Relaxed crystal structures

Lu2Ni2Zn (Immm), relaxed in r2SCAN:
{"group": "Immm", "cell": {"a": 4.13, "b": 5.273, "c": 7.899}, "sites": [["Lu", "4i", 0, 0, 0.2971], ["Ni", "4g", 0, 0.2713, 0], ["Zn", "2b", 0, 0.5, 0.5]]}

SrNi2Ga2 (Fddd), relaxed in r2SCAN:
{"group": "Fddd", "origin": 2, "cell": {"a": 5.786, "b": 10.359, "c": 12.427}, "sites": [["Sr", "8a", 0.125, 0.125, 0.125], ["Ni", "16g", 0.125, 0.125, 0.5135], ["Ga", "16f", 0.125, 0.4409, 0.125]]}

SrNi2Ga2 (I4/mmm), relaxed in r2SCAN:
{"group": "I4/mmm", "cell": {"a": 4.154, "c": 10.506}, "sites": [["Sr", "2a", 0, 0, 0], ["Ni", "4d", 0, 0.5, 0.25], ["Ga", "4e", 0, 0, 0.3566]]}

Ba2Ni2Si (R-3m), relaxed in r2SCAN:
{"group": "R-3m", "cell": {"a": 4.063, "c": 28.585}, "sites": [["Ba", "6c", 0, 0, 0.4261], ["Ni", "6c", 0, 0, 0.319], ["Si", "3a", 0, 0, 0]]}
